Relaxed structures from a DFT study of an ordered monolayer of the phosphonic acid C18H39O3P (R-PO(OH)2 → RPO3H* + ½ H2, R = octadecyl) on bare Ta(110)

They can include metastable forms, forms that only their symmetry keeps from distorting, and reference structures, such as a clean host or a free molecule. Many lattices were held, and may come from another functional. Learned potentials proposed many of the starting structures, and made any amorphous part.

A slab (36 C, 76 H, 6 O, 2 P and 20 Ta atoms), relaxed in rev-vdW-DF2 with the first 10 atoms held:
140
Lattice="6.6556 5.3786 0 -3.8032 2.6893 0 0 0 54" pbc="T T F"
Ta -1.902 1.345 1
Ta 0.951 1.345 1
Ta 0 4.034 1
Ta 2.852 4.034 1
Ta 1.902 6.723 1
Ta 0 0 3.329
Ta -0.951 2.689 3.329
Ta 1.902 2.689 3.329
Ta 0.951 5.379 3.329
Ta 3.803 5.379 3.329
Ta 0.938 1.343 5.608
Ta 0.006 4.039 5.614
Ta 2.861 4.04 5.663
Ta 1.902 6.725 5.652
Ta 4.745 6.724 5.658
Ta -3.756 2.69 7.87
Ta 0.908 5.394 7.85
Ta -0.895 2.702 8.021
Ta 1.801 2.681 7.953
Ta 3.813 5.388 8.022
O 4.156 3.923 9.81
O 3.35 6.942 9.916
O -0.977 2.587 10.142
O 1.864 2.824 10.12
H 2.566 5.819 10.688
P 2.975 3.657 10.784
H 1.098 1.715 10.883
P -2.28 2.272 10.874
O 2.39 5.023 11.303
O 0.877 0.892 11.453
H -0.163 4.452 12.028
H 4.86 5.64 12.075
C 3.446 2.815 12.302
C 4.702 6.691 12.37
H -0.967 1.676 12.708
H 0.6 5.922 12.652
H 1.387 2.627 13.003
H 2.686 6.488 13.164
C 2.373 2.925 13.397
C 3.68 6.824 13.504
H 2.279 3.978 13.716
H -3.08 2.509 13.783
H -0.965 3.689 14.268
H 4.27 4.956 14.437
C -1.095 4.737 14.603
C 4.092 6.008 14.733
H -0.116 5.044 15.023
H 5.064 6.38 15.113
H 0.673 1.764 15.275
H 2.08 5.691 15.455
C 1.641 2.107 15.694
C 3.052 6.05 15.852
H 1.481 3.159 15.998
H 2.879 7.1 16.159
H -1.637 2.91 16.619
H 3.625 4.17 16.764
C -1.816 3.96 16.924
C 3.431 5.215 17.076
H -0.856 4.315 17.349
H 4.388 5.587 17.493
H -0.049 0.95 17.583
H 1.406 4.859 17.748
C 0.911 1.309 18.008
C 2.362 5.228 18.17
H 0.73 2.359 18.311
H 2.168 6.273 18.482
H -2.348 2.119 18.933
H 2.927 3.348 19.085
C -2.542 3.165 19.239
C 2.726 4.391 19.396
H -1.589 3.533 19.669
H 3.677 4.765 19.826
H 5.882 5.511 19.887
H 0.694 4.032 20.048
C 0.18 0.498 20.318
C 1.646 4.402 20.478
H -0.012 1.543 20.627
H 1.448 5.446 20.789
H 3.59 6.684 21.233
H 2.205 2.522 21.397
C -3.268 2.349 21.545
C 2.002 3.566 21.707
H -2.319 2.721 21.978
H 2.951 3.94 22.14
H 5.158 4.67 22.191
H -0.032 3.203 22.351
C 6.108 5.046 22.623
C 0.919 3.575 22.784
H -0.752 0.71 22.933
H 0.717 4.619 23.095
H 2.878 5.858 23.537
H 1.487 1.697 23.701
C 2.667 6.9 23.849
C 1.275 2.739 24.012
H 3.615 7.28 24.281
H 2.22 3.118 24.45
H 4.445 3.82 24.5
H -0.756 2.352 24.653
C 1.587 6.898 24.929
C 0.189 2.738 25.087
H 5.174 5.25 25.236
H -0.027 3.78 25.394
H 2.186 5.031 25.848
H 0.78 0.87 26.008
C 1.963 6.071 26.157
C 0.556 1.909 26.316
H 2.907 6.465 26.584
H 1.497 2.302 26.751
H -0.052 5.646 26.822
H -1.463 1.482 26.969
C 0.887 6.059 27.242
C -0.527 1.898 27.393
H 4.455 4.41 27.539
H -0.766 2.938 27.688
H 1.541 4.218 28.176
H -3.684 2.748 28.338
C 1.287 5.254 28.477
C -0.134 1.096 28.633
H 2.219 5.681 28.9
H 0.797 1.523 29.058
H -0.71 4.762 29.151
H 4.526 5.978 29.308
C 0.213 5.217 29.564
C -1.211 1.068 29.716
H 3.742 3.561 29.848
H -1.494 2.104 29.982
H 0.943 3.418 30.515
H 2.38 7.36 30.701
C 0.643 4.441 30.81
C 5.877 5.696 30.976
H 1.551 4.914 31.23
H 0.125 0.804 31.39
H -1.348 3.879 31.499
H 3.887 5.137 31.673
C -0.439 4.37 31.886
C 4.793 5.639 32.051
H 3.075 2.688 32.229
H 4.5 6.651 32.376
H -0.1 3.8 32.765
H 5.133 5.086 32.941

A slab (36 C, 76 H, 6 O, 2 P and 20 Ta atoms), relaxed in rev-vdW-DF2 with the first 10 atoms held:
140
Lattice="6.6556 5.3786 0 -3.8032 2.6893 0 0 0 54" pbc="T T F"
Ta -1.902 1.345 1
Ta 0.951 1.345 1
Ta 0 4.034 1
Ta 2.852 4.034 1
Ta 1.902 6.723 1
Ta 0 0 3.329
Ta -0.951 2.689 3.329
Ta 1.902 2.689 3.329
Ta 0.951 5.379 3.329
Ta 3.803 5.379 3.329
Ta -1.885 1.356 5.628
Ta 0.961 1.353 5.643
Ta -0.014 4.025 5.645
Ta 2.836 4.017 5.63
Ta 1.906 6.723 5.644
Ta 3.835 5.352 7.724
Ta -3.727 2.682 7.985
Ta 0.881 5.391 8.017
Ta -0.916 2.662 8.122
Ta 1.875 2.704 8.062
O 0.933 5.832 10.098
O 2.955 7.437 10.091
O -0.742 2.632 10.216
O 1.793 3.022 10.235
H 2.76 4.244 10.729
P 2.169 6.342 10.848
H -3.101 3.134 11.039
P 0.543 2.616 11.06
O 3.127 5.111 11.116
O 0.796 1.206 11.713
H 0.156 4.661 12.208
H 5.275 5.37 12.303
C 0.293 3.619 12.535
C 1.78 7.017 12.475
H -0.691 3.29 12.92
H 4.694 3.804 12.862
H 3.876 7.281 13.035
H 2.341 3.84 13.223
C 2.926 6.956 13.494
C 1.376 3.464 13.611
H 1.524 2.391 13.83
H 3.082 5.914 13.823
H -0.385 0.818 14.339
H 0.838 5.266 14.695
C 2.622 7.849 14.696
C 1.029 4.198 14.908
H 5.462 4.849 15.151
H -1.992 2.811 15.319
H 0.076 3.799 15.31
H 3.082 4.43 15.554
C -2.943 2.456 15.764
C 2.117 4.085 15.977
H 3.902 6.793 16.088
H 2.27 3.02 16.242
H 0.324 1.665 16.66
C 0.514 0.622 16.983
H 1.625 5.947 16.957
C 1.806 4.891 17.237
H 6.215 5.643 17.418
H -1.257 3.669 17.633
H 0.855 4.531 17.677
H 3.86 5.185 17.856
C -2.209 3.298 18.063
C 2.905 4.834 18.297
H -2.01 2.253 18.371
H 3.081 3.782 18.596
H 1.038 2.487 18.985
H 2.397 6.719 19.232
C 1.236 1.442 19.292
C 2.584 5.67 19.535
H 0.284 1.07 19.721
H -0.534 4.485 19.944
H 1.632 5.314 19.978
H 4.628 6.001 20.165
C -1.487 4.114 20.373
C 3.676 5.639 20.603
H -1.29 3.069 20.68
H 3.865 4.592 20.909
H 1.759 3.303 21.294
H 3.14 7.522 21.527
C 1.959 2.258 21.603
C 3.335 6.476 21.835
H 1.007 1.886 22.032
H 0.188 5.306 22.255
H 2.384 6.111 22.272
H -1.283 1.447 22.477
C -0.764 4.934 22.684
C 4.421 6.457 22.91
H -0.565 3.889 22.993
H 4.617 5.412 23.219
H 2.476 4.123 23.602
H -2.79 2.959 23.83
C 2.678 3.079 23.913
C -2.587 1.915 24.14
H 1.727 2.705 24.341
H 0.903 6.141 24.572
H 3.119 6.92 24.573
H -0.556 2.286 24.788
C 3.756 3.071 24.997
C -1.505 1.905 25.218
H 0.159 4.717 25.304
H 5.357 6.24 25.524
H 3.168 4.942 25.915
H -2.085 3.776 26.142
C 3.383 3.9 26.225
C -1.87 2.734 26.448
H 2.436 3.513 26.652
H -2.816 2.347 26.879
H 1.598 6.999 26.894
H 0.153 3.136 27.105
C 4.458 3.906 27.313
C -0.789 2.733 27.528
H 0.88 5.555 27.615
H -0.564 1.689 27.822
H 3.817 5.756 28.239
H -1.418 4.577 28.475
C 4.062 4.72 28.545
C -1.173 3.537 28.769
H 3.127 4.303 28.969
H -2.106 3.119 29.196
H 6.064 5.195 29.22
H 0.83 4.014 29.435
C 5.135 4.755 29.634
C -0.091 3.554 29.847
H 1.594 6.409 29.928
H 0.183 2.515 30.109
H 4.421 6.568 30.569
H 2.997 2.645 30.84
C 4.71 5.545 30.873
C -0.509 4.305 31.112
H 3.797 5.085 31.296
H -1.415 3.827 31.53
H 0.049 0.719 31.563
H 1.491 4.844 31.797
C 5.792 5.615 31.951
C 0.583 4.349 32.18
H 2.269 7.297 32.301
H 0.869 3.333 32.498
H 5.454 6.193 32.825
H 0.254 4.901 33.074

A slab (36 C, 76 H, 6 O, 2 P and 20 Ta atoms), relaxed in rev-vdW-DF2 with the first 10 atoms held:
140
Lattice="6.6556 5.3786 0 -3.8032 2.6893 0 0 0 54" pbc="T T F"
Ta -1.902 1.345 1
Ta 0.951 1.345 1
Ta 0 4.034 1
Ta 2.852 4.034 1
Ta 1.902 6.723 1
Ta 0 0 3.329
Ta -0.951 2.689 3.329
Ta 1.902 2.689 3.329
Ta 0.951 5.379 3.329
Ta 3.803 5.379 3.329
Ta 0.933 1.336 5.648
Ta 2.857 4.039 5.647
Ta 0.006 4.057 5.577
Ta 1.909 6.727 5.69
Ta 4.73 6.714 5.681
Ta -0.916 2.753 7.802
Ta 0.916 5.357 7.894
Ta -3.717 2.687 8.014
Ta 1.877 2.703 7.997
Ta 3.712 5.346 7.997
O -0.624 1.513 9.667
O 4.252 3.833 9.851
O 3.506 6.743 9.937
O 1.946 2.712 10.198
P -1.798 1.724 10.655
H -1.945 3.997 10.704
P 3.083 3.545 10.833
H 2.667 5.688 10.765
O -1.879 3.146 11.29
O 2.505 4.901 11.39
H 5.203 5.072 11.87
H 0.099 4.359 12.025
C 5.21 6.139 12.142
C -0.182 5.381 12.324
H -0.389 1.01 12.358
H 0.742 5.866 12.675
H 1.619 2.26 13.066
H 3.27 6.238 13.11
C 2.573 2.671 13.442
C 4.324 6.445 13.358
H -2.268 2.143 13.595
H 2.363 3.703 13.775
H -0.55 3.488 14.286
H 4.799 4.557 14.318
C -0.752 4.521 14.629
C 4.706 5.625 14.592
H 5.709 5.932 14.948
H 0.22 4.914 14.99
H 1.084 1.408 15.416
H 2.696 5.436 15.357
C 3.689 5.758 15.727
C 2.052 1.805 15.783
H 3.575 6.825 16.003
H 1.844 2.842 16.114
H -1.093 2.625 16.654
H 4.207 3.887 16.678
C -1.287 3.665 16.98
C 4.052 4.945 16.968
H -0.315 4.053 17.343
H 5.027 5.291 17.364
H 2.03 4.656 17.68
H 0.538 0.586 17.756
C -2.296 3.662 18.128
C 3.002 5.012 18.076
H 1.312 2.015 18.445
H 2.838 6.067 18.368
H -1.671 1.793 19.027
H 3.547 3.138 19.011
C -1.861 2.838 19.339
C 3.374 4.191 19.309
H -0.892 3.22 19.718
H 4.343 4.552 19.709
H 1.357 3.873 20.02
H 2.797 7.853 20.082
C 2.324 4.237 20.419
C -2.891 2.852 20.468
H 2.148 5.289 20.718
H 0.722 1.21 20.777
H 2.888 2.364 21.346
H 4.356 6.362 21.389
C 2.706 3.414 21.649
C -2.484 2.033 21.692
H 3.671 3.782 22.049
H -1.518 2.408 22.084
H 0.689 3.076 22.359
H 2.161 7.064 22.413
C 1.655 3.447 22.758
C 3.126 7.442 22.807
H 0.086 0.424 23.104
H 1.471 4.496 23.06
H -1.567 4.267 23.684
H 3.703 5.578 23.747
C 2.045 2.626 23.987
C 3.517 6.629 24.041
H -2.174 1.626 24.438
H 3.007 3.003 24.387
H 0.033 2.268 24.703
H 1.503 6.285 24.752
C 0.995 2.652 25.098
C 2.465 6.666 25.149
H 0.801 3.701 25.396
H 6.078 5.028 25.442
H -2.207 3.481 26.034
H 3.053 4.807 26.092
C 1.396 1.84 26.33
C 2.855 5.856 26.386
H 2.355 2.23 26.726
H 3.813 6.242 26.788
H -0.611 1.465 27.055
H 0.843 5.489 27.091
C 0.348 1.863 27.444
C 1.799 5.883 27.491
H 0.143 2.913 27.733
H 1.594 6.932 27.781
H -2.815 2.712 28.391
H 2.418 4.036 28.437
C 0.764 1.068 28.682
C 2.198 5.082 28.73
H 1.714 1.482 29.075
H 3.148 5.487 29.133
H 0.197 4.659 29.44
H 5.424 6.022 29.41
C -0.284 1.073 29.795
C 1.141 5.088 29.833
H -0.52 2.119 30.073
H 0.904 6.133 30.111
H 1.824 3.277 30.795
H 3.263 7.332 30.757
C 0.152 0.302 31.042
C 1.568 4.314 31.081
H -2.718 3.439 31.434
H 2.501 4.758 31.478
H -0.431 3.84 31.814
H 4.811 5.204 31.786
C 5.748 5.664 32.144
C 0.504 4.299 32.178
H -1.149 1.309 32.478
H 0.262 5.321 32.512
H 6.086 5.093 33.023
H 0.836 3.726 33.059

A slab (18 C, 38 H, 3 O, 1 P and 12 Ta atoms), relaxed in rev-vdW-DF2 with the first 6 atoms held:
72
Lattice="4.754 2.6893 0 -3.8032 2.6893 0 0 0 54" pbc="T T F"
Ta -1.902 1.345 1
Ta 0.951 1.345 1
Ta 0 4.034 1
Ta 0 0 3.329
Ta -0.951 2.689 3.329
Ta 1.902 2.689 3.329
Ta 0.965 1.371 5.646
Ta -1.902 1.348 5.661
Ta -0.015 4.014 5.651
Ta 0.002 0.008 7.731
Ta -0.962 2.675 8.107
Ta 1.903 2.704 8.129
O 1.732 2.832 10.22
O -0.839 2.552 10.271
P 0.503 2.38 11.023
H -2.313 3.111 10.994
O 0.717 0.865 11.468
H 0.171 4.372 12.197
C 0.378 3.341 12.536
H 2.524 3.498 12.787
H -0.512 2.991 13.089
C 1.633 3.314 13.416
H 1.762 2.306 13.854
H -3.248 2.676 14.059
C 1.578 4.365 14.528
H -1.034 1.67 14.859
H 0.652 4.235 15.121
C -1.965 1.63 15.46
H 1.844 1.043 15.963
H 2.817 3.343 15.982
C -1.945 2.758 16.492
H 0.194 2.717 16.828
H -2.877 2.729 17.091
C -0.737 2.706 17.428
H 3.1 2.126 17.907
H -0.735 1.737 17.966
C -0.698 3.846 18.445
H 1.444 3.805 18.769
H -1.626 3.833 19.05
C 0.516 3.793 19.374
H -0.401 0.524 19.852
H 0.521 2.825 19.913
C 0.557 4.934 20.39
H -2.055 2.219 20.718
H 3.433 2.231 20.995
C -2.984 2.196 21.32
H 0.823 1.614 21.807
H 1.782 3.915 21.855
C 0.844 0.644 22.341
H -0.818 3.35 22.678
H -0.085 0.615 22.943
C -1.749 3.301 23.275
H -1.718 2.327 23.802
H 2.006 2.716 23.777
C 2.047 1.742 24.304
H 0.382 4.485 24.661
H 1.114 1.686 24.899
C -0.555 4.419 25.249
H -1.573 1.142 25.751
H -0.512 3.444 25.773
C 3.209 2.857 26.278
H -3.221 2.904 26.694
H 2.26 2.8 26.845
C 4.384 2.853 27.257
H -0.471 2.271 27.713
H 0.605 4.577 27.802
C -0.431 1.313 28.264
H 1.706 1.414 28.705
H -1.381 1.25 28.827
C 0.745 1.334 29.24
H -3.025 3.099 29.841
H 0.675 2.183 29.937

A slab (18 C, 38 H, 3 O, 1 P and 12 Ta atoms), relaxed in rev-vdW-DF2 with the first 6 atoms held:
72
Lattice="4.754 2.6893 0 -3.8032 2.6893 0 0 0 54" pbc="T T F"
Ta -1.902 1.345 1
Ta 0.951 1.345 1
Ta 0 4.034 1
Ta 0 0 3.329
Ta -0.951 2.689 3.329
Ta 1.902 2.689 3.329
Ta -1.893 1.361 5.644
Ta 0.934 1.33 5.652
Ta -0.001 4.041 5.658
Ta 1.898 2.694 7.772
Ta -0.957 2.711 8.014
Ta 0.004 0.013 8.123
O 0.038 0.274 10.231
O -0.756 2.733 10.224
H 2.363 1.497 10.558
O 1.69 2.251 10.614
P 0.202 1.686 10.812
C 0.018 1.592 12.605
H 3.503 2.535 12.612
H 2.623 4.037 12.887
H 0.947 1.107 12.96
H 0.045 2.628 12.994
C 3.562 3.507 13.134
C 3.683 3.273 14.642
H 2.471 1.484 14.657
H -0.101 0.084 14.842
H 1.592 2.945 15.125
H -1.019 1.556 15.172
C 2.563 2.423 15.239
C 2.792 2.073 16.71
H -2.253 2.99 16.697
H -0.042 4.232 16.806
C 1.684 1.211 17.315
H 0.72 1.755 17.261
H 2.901 3.004 17.301
H 1.644 4.419 18.736
H -0.885 2.935 18.807
C -1.845 3.487 18.761
H -0.107 0.494 19.341
H 2.104 1.703 19.382
C -2.953 2.625 19.369
H -1.71 1.62 20.828
C -2.665 2.183 20.803
H 0.809 3.127 20.768
H -2.501 3.077 21.438
C 0.978 4.014 21.409
H 0.026 4.582 21.392
H -0.017 1.814 22.792
C 1.269 3.556 22.838
H 2.221 2.988 22.855
C 0.156 2.697 23.439
H -0.795 3.267 23.427
H 1.439 4.442 23.482
H 3.915 3.177 24.826
H 1.399 1.66 24.877
C 0.449 2.231 24.865
C -0.663 1.372 25.47
H -1.613 1.943 25.462
H 0.624 3.113 25.511
H 0.59 0.341 26.903
C -0.361 0.91 26.896
H 3.112 1.851 26.88
H -0.182 1.796 27.536
C 3.286 2.744 27.514
H 2.334 3.311 27.5
C 3.588 2.298 28.946
H -1.512 3.23 28.952
H 0.736 4.422 28.956
C 2.475 1.446 29.556
H 1.526 2.006 29.603
H 3.762 3.191 29.575
H -1.078 3.812 30.578

A slab (18 C, 38 H, 3 O, 1 P and 12 Ta atoms), relaxed in rev-vdW-DF2 with the first 6 atoms held:
72
Lattice="4.754 2.6893 0 -3.8032 2.6893 0 0 0 54" pbc="T T F"
Ta -1.902 1.345 1
Ta 0.951 1.345 1
Ta 0 4.034 1
Ta 0 0 3.329
Ta -0.951 2.689 3.329
Ta 1.902 2.689 3.329
Ta 0.939 1.331 5.643
Ta -1.887 1.363 5.652
Ta -0.003 4.029 5.663
Ta 1.897 2.688 7.755
Ta 0.953 5.368 8.025
Ta -0.966 2.672 8.144
O 4.545 2.65 10.194
O -0.945 2.433 10.265
H 1.481 3.968 10.619
O 2.137 3.208 10.768
P -1.107 1.024 10.857
H 1.411 0.968 12.414
C -0.757 0.989 12.624
H 3.807 2.625 12.908
H 0.759 2.507 12.954
C 0.644 1.415 13.074
H -1.534 1.588 13.132
C 0.881 1.008 14.531
H -0.756 3.718 14.459
H -3.026 2.596 14.619
C 2.235 1.429 15.099
H 2.329 2.532 15.053
H 0.076 1.429 15.165
C -1.358 3.647 16.538
H 0.808 3.684 16.5
H -1.448 2.543 16.578
H 3.875 2.482 17.105
C -0.015 4.067 17.135
H 1.625 1.345 17.173
H 0.098 2.475 18.599
C 0.181 3.581 18.571
H 2.347 3.629 18.556
H -3.159 2.421 19.159
H -0.649 3.957 19.201
C 1.514 4.005 19.184
H -0.889 0.877 20.619
H 1.618 2.41 20.645
C 1.7 3.516 20.62
C -1.725 1.25 21.244
H -1.645 2.355 21.224
H 0.865 3.89 21.245
H 0.618 0.817 22.686
H 3.131 2.338 22.698
C 3.208 3.444 22.679
C -0.222 1.182 23.31
H -0.147 2.288 23.295
H 2.368 3.812 23.301
C -0.043 0.682 24.743
H -1.682 3.438 24.755
H 0.834 4.955 24.759
H -0.884 1.046 25.366
C 1.279 1.111 25.377
H 1.351 2.217 25.362
H -2.411 2.195 26.824
C -2.35 3.301 26.811
H -0.187 3.393 26.841
H 0.603 0.966 27.426
H 2.824 2.163 27.439
C -1.038 3.746 27.456
H -0.908 2.147 28.906
C -0.865 3.253 28.893
H 1.313 3.396 28.942
H -1.722 3.595 29.502
C 0.441 3.728 29.53
H 0.479 4.83 29.577
H 0.56 3.345 30.555

A slab (36 C, 76 H, 6 O, 2 P and 28 Ta atoms), relaxed in rev-vdW-DF2 with the first 14 atoms held:
148
Lattice="8.5572 8.0679 0 -3.8032 2.6893 0 0 0 54" pbc="T T F"
Ta -1.902 1.345 1
Ta 0.951 1.345 1
Ta 0 4.034 1
Ta 2.852 4.034 1
Ta 1.902 6.723 1
Ta 4.754 6.723 1
Ta 3.803 9.412 1
Ta 0 0 3.329
Ta -0.951 2.689 3.329
Ta 1.902 2.689 3.329
Ta 0.951 5.379 3.329
Ta 3.803 5.379 3.329
Ta 2.852 8.068 3.329
Ta 5.705 8.068 3.329
Ta 0.002 4.042 5.641
Ta 1.892 6.709 5.631
Ta 4.76 6.734 5.639
Ta 6.651 9.405 5.649
Ta 0.945 1.336 5.659
Ta 2.842 4.03 5.672
Ta 3.823 9.434 5.655
Ta -0.954 2.695 7.772
Ta 3.785 5.414 7.841
Ta 2.888 8.073 7.757
Ta 0.939 5.388 8.029
Ta -3.754 2.703 8.111
Ta 1.867 2.684 8.141
Ta 5.698 8.037 8.133
O 2.11 2.902 10.238
O 0.887 5.705 10.192
O 5.908 7.79 10.217
O 8.473 8.076 10.281
H 2.447 5.487 10.606
O 3.388 5.117 10.69
P 3.381 3.521 10.831
H -2.438 2.166 10.938
P 7.125 8.285 11.013
O -1.638 1.745 11.39
H 4.19 8.21 11.941
H 0.262 3.791 12.199
H 2.448 8.253 12.22
H -1.456 3.984 12.495
C -0.36 5.84 12.585
C 7.235 7.46 12.611
C 3.416 8.614 12.617
C -0.466 4.333 12.833
H 0.59 6.255 12.97
H 2.626 3.699 13.087
H 8.168 7.834 13.075
H 6.406 7.853 13.226
H 4.401 6.139 13.596
H 0.403 1.945 13.901
H 2.665 6.18 13.908
C 3.633 8.116 14.053
H -1.333 2.093 14.178
C 3.634 6.6 14.246
C -0.258 3.961 14.298
H 4.594 8.523 14.428
C -0.349 2.457 14.534
H 0.729 4.331 14.642
H 2.858 8.56 14.709
H -1.008 4.482 14.925
H 0.836 6.906 15.356
H -3.272 2.734 15.595
H 2.901 4.283 15.667
C 3.879 6.215 15.71
H 7.347 8.246 15.871
C -0.149 2.06 15.992
C 3.873 4.711 15.985
H 4.849 6.641 16.038
C -0.228 0.553 16.222
H 0.833 2.433 16.347
H 3.113 6.703 16.345
H -0.907 2.568 16.621
H 1.05 5.041 17.097
H 5.412 8.899 17.287
H -0.684 5.131 17.413
C 4.122 4.359 17.454
H 3.672 9.027 17.569
C -0.027 0.156 17.682
C 0.294 5.544 17.731
H 1.295 7.465 17.771
C 4.654 9.407 17.916
H -2.85 3.225 18.034
H 3.363 4.862 18.086
H -0.787 0.663 18.309
H 1.253 3.168 18.82
H 5.553 7.004 18.994
H -0.483 3.272 19.128
C 0.539 5.178 19.196
H 3.813 7.129 19.283
C 4.862 9.019 19.377
C 0.498 3.672 19.456
H 1.521 5.581 19.518
C 4.796 7.514 19.623
H 5.843 9.404 19.722
H -0.214 5.682 19.834
H 4.104 9.528 20.005
H -2.376 3.964 20.537
H 1.893 7.806 20.717
H -0.311 1.395 20.832
C 0.731 3.291 20.918
H 3.959 5.248 21.009
C 5.011 7.136 21.087
C 0.672 1.783 21.169
H 1.715 3.68 21.249
C 4.943 5.633 21.344
H 5.994 7.523 21.424
H -0.021 3.797 21.555
H 4.257 7.651 21.714
H -2.238 2.063 22.258
H 2.026 5.925 22.455
H 4.582 10.273 22.549
C 0.891 1.399 22.632
H 0.289 6.073 22.746
C 5.16 5.264 22.81
C -2.989 2.583 22.886
H 1.877 1.778 22.968
C 1.277 6.452 23.079
H 2.344 8.334 23.141
H 0.141 1.915 23.263
H 4.412 5.79 23.435
H 6.427 8.235 23.994
H 2.133 4.05 24.2
H 4.693 8.402 24.286
C -2.777 2.204 24.351
H 0.401 4.22 24.498
C 1.49 6.088 24.547
C 5.684 8.771 24.618
H -1.786 2.573 24.685
C 1.394 4.589 24.824
H 2.481 6.46 24.876
H -3.521 2.735 24.977
H 0.747 6.625 25.169
H 6.499 6.328 25.75
H 2.211 2.155 25.954
H 4.763 6.534 26.072
C 5.895 8.4 26.087
H 0.479 2.362 26.295
C 1.611 4.226 26.294
C 5.768 6.899 26.347
H 6.893 8.751 26.41
C 1.486 2.726 26.559
H 2.61 4.581 26.611
H 5.164 8.949 26.708
H 0.882 4.777 26.916
H 5.933 6.653 27.408
H 1.664 2.481 27.617

A slab (36 C, 76 H, 6 O, 2 P and 28 Ta atoms), relaxed in rev-vdW-DF2 with the first 14 atoms held:
148
Lattice="8.5572 8.0679 0 -3.8032 2.6893 0 0 0 54" pbc="T T F"
Ta -1.902 1.345 1
Ta 0.951 1.345 1
Ta 0 4.034 1
Ta 2.852 4.034 1
Ta 1.902 6.723 1
Ta 4.754 6.723 1
Ta 3.803 9.412 1
Ta 0 0 3.329
Ta -0.951 2.689 3.329
Ta 1.902 2.689 3.329
Ta 0.951 5.379 3.329
Ta 3.803 5.379 3.329
Ta 2.852 8.068 3.329
Ta 5.705 8.068 3.329
Ta -1.89 1.354 5.579
Ta 0.017 4.043 5.626
Ta 2.853 4.026 5.642
Ta 0.984 1.354 5.683
Ta 1.908 6.73 5.657
Ta 4.727 6.707 5.699
Ta 3.789 9.397 5.699
Ta -0.916 2.666 7.759
Ta 0.917 5.377 7.843
Ta 5.78 8.148 7.805
Ta 3.696 5.308 7.982
Ta 2.839 8.034 8.036
Ta -3.711 2.685 8.094
Ta 1.972 2.718 8.196
O 6.125 6.886 9.652
O 3.581 6.698 9.795
O 0.111 0.24 10.218
O 1.766 2.265 10.272
H -0.498 3.452 10.332
P 4.889 6.933 10.593
O -0.684 2.613 10.849
H 4.833 9.143 10.839
P 0.534 1.572 10.878
H 1.488 7.438 11.239
O 4.847 8.307 11.39
C 5.07 5.655 11.837
H 2.946 5.313 12.096
H 5.977 5.885 12.424
C 0.751 1.217 12.621
H 7.18 8.74 12.566
H -2.343 3.064 12.669
C 3.846 5.412 12.729
H 0.323 5.968 12.869
H 1.242 2.085 13.087
C -0.587 0.868 13.313
H 3.682 6.282 13.393
C 4.019 4.138 13.562
H 4.544 9.524 13.616
H -0.933 1.742 13.895
H 1.908 3.878 13.954
H 1.162 6.881 14.135
C 8.078 7.717 14.227
H 5.936 7.386 14.282
C 2.859 3.873 14.522
H -0.677 4.413 14.56
H -3.454 2.478 14.947
C 6.786 7.437 14.991
H 3.223 7.982 15.126
H 2.775 4.708 15.245
C -0.805 5.243 15.285
H 0.881 2.214 15.596
H 6.561 8.291 15.662
C 3.049 8.84 15.809
H 0.126 5.262 15.884
H 4.713 5.86 15.987
C 1.811 2.246 16.199
H -1.678 2.792 16.263
H 3.933 8.873 16.475
C 5.603 5.888 16.645
H 2.041 6.431 16.752
H 1.672 3.08 16.915
C -1.848 3.625 16.975
H -0.168 0.587 17.22
H 5.438 6.739 17.336
C 1.887 7.281 17.448
H -0.938 3.667 17.604
H 3.557 4.294 17.678
C -3.06 3.305 17.85
H 5.782 9.226 17.9
H 2.79 7.308 18.089
C 4.463 4.32 18.314
H 0.926 4.865 18.401
H 0.582 1.444 18.569
C 5.622 10.056 18.617
H 7.298 7.034 18.854
H 4.313 5.165 19.015
C 0.769 5.707 19.105
H -2.028 2.014 19.251
H 2.444 2.7 19.347
H 4.67 7.597 19.543
C 4.404 9.745 19.488
H 1.676 5.738 19.739
H -0.172 3.272 20.045
C -0.45 5.416 19.977
H 8.05 7.886 20.205
C 4.518 8.43 20.258
H 2.389 8.112 20.501
H 3.201 3.564 20.686
C -0.329 4.108 20.756
H 5.427 8.45 20.89
H -2.454 3.78 21.009
C 3.3 8.131 21.132
H 3.558 5.982 21.192
H 0.583 4.138 21.385
C -1.541 3.805 21.635
H -1.269 1.66 21.686
H 3.15 8.964 21.847
C 3.411 6.817 21.906
H 1.283 6.506 22.158
H -1.692 4.638 22.35
C -1.411 2.492 22.405
H 4.323 6.837 22.534
H 5.023 10.24 22.688
H 2.45 4.375 22.846
C 2.196 6.523 22.785
H -0.491 2.516 23.019
C -2.611 2.186 23.3
H 6.203 8.108 23.323
H 2.051 7.358 23.5
C 2.308 5.21 23.56
H 0.185 4.876 23.822
H -2.748 3.012 24.026
C 6.077 8.932 24.054
H 3.223 5.228 24.182
C 1.098 4.918 24.446
H 3.954 8.643 24.363
H 1.393 2.779 24.539
H 7.006 8.942 24.657
H 5.108 6.479 24.926
C 4.886 8.626 24.961
H 0.944 5.761 25.147
C 1.233 3.619 25.242
H -0.902 3.261 25.527
C 5 7.282 25.681
H 4.778 9.436 25.71
H 2.145 3.668 25.864
H 2.861 6.995 26.015
C 0.021 3.325 26.126
H 5.932 7.263 26.275
C 3.805 6.98 26.585
H 0.137 2.374 26.67
H -0.126 4.123 26.873
H 3.895 5.989 27.06
H 3.717 7.729 27.389
